Relaxed point defects in CuInZn2HgS5 (P1)

Each is one defect in a periodic cell, named by the atoms that it adds and removes. Nearby atoms may have rearranged, and its site needn't be the most stable one. Unless it was free, the lattice is the bulk crystal's, which may come from another functional.

One Cu vacancy (Cu5Hg6In6S30Zn12), relaxed in r2SCAN:
59
Lattice="-7.9495 4.7975 -4.6826 -3.4233 8.6338 4.7079 -9.1286 21.055 -14.0305" pbc="T T T"
Zn -14.856 24.31 -15.951
S -15.809 25.674 -14.25
S -13.791 20.607 -13.323
Hg -12.449 22.807 -12.957
Hg -18.251 29.561 -12.971
S -10.027 22.405 -12.492
S -15.778 29.154 -12.451
Zn -10.182 17.821 -12.248
Zn -15.865 24.524 -12.204
S -8.085 17.499 -11.286
S -13.763 24.177 -11.306
Zn -13.715 19.531 -11.248
Zn -12.643 26.205 -11.186
S -11.445 19.137 -10.701
In -11.337 14.541 -10.292
In -10.198 21.299 -10.323
In -15.843 27.973 -10.262
S -8.982 14.176 -9.569
S -14.673 20.891 -9.566
S -13.54 27.578 -9.554
Cu -7.977 16.26 -9.358
Cu -13.67 22.972 -9.354
S -11.537 22.519 -8.616
Hg -11.428 18.07 -8.322
S -10.088 10.957 -7.793
S -8.955 17.636 -7.784
S -14.629 24.345 -7.761
Zn -9.048 13.033 -7.504
S -6.923 12.723 -6.614
S -12.628 19.441 -6.603
Zn -11.458 21.443 -6.54
S -10.302 14.327 -5.976
S -9.187 21.052 -6.015
In -9.078 16.47 -5.599
S -7.833 9.412 -4.889
Cu -6.846 11.49 -4.67
Cu -12.545 18.213 -4.658
S -4.704 11.028 -3.946
S -10.395 17.766 -3.947
Hg -4.677 6.436 -3.626
Hg -9.144 19.984 -3.624
Hg -10.337 13.293 -3.471
S -7.818 12.861 -3.098
Zn -7.907 8.233 -2.825
Zn -6.799 14.951 -2.819
S -5.77 7.945 -1.937
Zn -4.608 9.941 -1.866
S -11.508 14.695 -1.853
Zn -10.349 16.654 -1.876
S -3.474 2.85 -1.333
S -9.163 9.569 -1.334
S -8.063 16.259 -1.31
In -2.232 4.984 -0.929
In -7.93 11.713 -0.893
S -5.569 11.326 -0.219
Cu -5.684 6.711 0.007
S -3.555 6.239 0.748
S -9.31 12.919 0.723
Zn -5.594 10.202 1.852
